Relaxed surfaces of Se3Mg2AlTeLi (R-3m)

Miller indices refer to the conventional cell with roughly a = 4.0 Å, c = 80.3 Å. A slab's termination, or an adsorbate's site, needn't be the most stable one. Unless it was free, the lattice is the bulk crystal's, which may come from another functional.

A (10-17) slab (8 Al, 8 Li, 16 Mg, 24 Se and 8 Te atoms), relaxed in r2SCAN+rVV10 with the first 39 atoms held:
64
Lattice="4.0093 0 0 -2.0047 27.9093 0 0 0 31.8781" pbc="T T F"
Mg 0 8.609 11.895
Mg 0 22.714 12.455
Se 2.005 10.427 12.554
Mg 2.005 26.049 12.652
Mg 0 12.244 13.212
Li 2.005 6.715 13.68
Al 0 2.313 13.805
Se 2.005 14.064 13.869
Te 0 18.003 13.884
Se 2.005 21.745 13.958
Se 0 24.885 14.215
Se 0 0.116 14.472
Te 2.005 3.859 14.546
Se 0 7.797 14.561
Al 2.005 19.548 14.625
Li 0 15.147 14.75
Mg 2.005 9.617 15.218
Mg 2.005 23.722 15.777
Se 0 11.435 15.876
Mg 0 27.057 15.975
Mg 2.005 13.252 16.534
Li 0 7.723 17.002
Al 2.005 3.321 17.128
Se 0 15.072 17.192
Te 2.005 19.011 17.206
Se 0 22.753 17.281
Se 2.005 25.893 17.538
Se 2.005 1.124 17.794
Te 0 4.867 17.869
Se 2.005 8.805 17.883
Al 0 20.556 17.947
Li 2.005 16.155 18.073
Mg 0 10.625 18.541
Mg 0 24.73 19.1
Se 2.005 12.443 19.199
Mg 0 0.156 19.298
Mg 0 14.26 19.857
Li 2.005 8.73 20.325
Se 2.005 16.08 20.514
Te 2.005 1.227 7.631
Se 2.005 25.32 7.68
Al 2.005 27.501 8.301
Mg 0 24.832 9.417
Al 2.005 1.339 10.276
Li 0 5.769 10.58
Se 2.005 23.794 10.98
Se 0 27.027 10.992
Te 0 2.818 11.126
Se 2.005 6.978 11.079
Te 0 20.014 20.61
Se 2.005 23.735 20.779
Se 0 26.978 20.777
Se 0 9.83 21.227
Al 2.005 21.486 21.427
Li 0 17.137 21.524
Mg 2.005 11.549 21.629
Mg 2.005 25.935 22.338
Se 0 13.29 22.473
Mg 2.005 15.023 22.901
Al 0 23.258 23.439
Se 0 16.682 23.975
Te 2.005 21.608 24.082
Se 0 25.435 24.074
Li 2.005 17.58 24.81

A (10-11) slab (6 Al, 6 Li, 12 Mg, 18 Se and 6 Te atoms), relaxed in r2SCAN+rVV10 with the first 27 atoms held:
48
Lattice="4.0093 0 0 -2.0047 26.7325 0 0 0 28.8322" pbc="T T F"
Se 0 13.441 11.433
Li 0 9.566 11.601
Te 0 6.584 11.731
Mg 0 1.666 11.944
Se 2.005 23.905 12.138
Al 2.005 21.611 12.238
Mg 2.005 15.038 12.523
Se 2.005 10.395 12.724
Se 2.005 0.15 13.168
Se 0 16.638 13.612
Mg 0 11.995 13.813
Al 0 5.422 14.098
Se 0 3.128 14.197
Mg 2.005 25.367 14.392
Te 2.005 20.449 14.605
Li 2.005 17.467 14.734
Se 2.005 13.592 14.902
Li 2.005 9.716 15.07
Te 2.005 6.734 15.199
Mg 2.005 1.816 15.413
Se 0 24.055 15.607
Al 0 21.762 15.707
Mg 0 15.188 15.992
Se 0 10.546 16.193
Se 0 0.301 16.637
Se 2.005 16.788 17.081
Mg 2.005 12.145 17.282
Se 0 2.174 6.992
Te 2.005 5.89 7.917
Al 0 4.139 8.109
Li 2.005 9.676 8.273
Mg 2.005 1.267 8.575
Se 0 10.463 9.232
Se 2.005 26.651 9.84
Al 2.005 5.423 10.549
Se 2.005 3.072 10.575
Mg 2.005 11.837 10.594
Te 0 20.477 11.118
Mg 0 25.255 11.133
Mg 0 25.595 17.744
Li 0 17.58 18.298
Te 0 20.974 18.348
Se 0 13.615 18.39
Al 2.005 22.641 18.502
Mg 2.005 15.235 19.17
Se 2.005 24.707 19.375
Se 0 16.591 20.593
Li 2.005 17.164 21.668
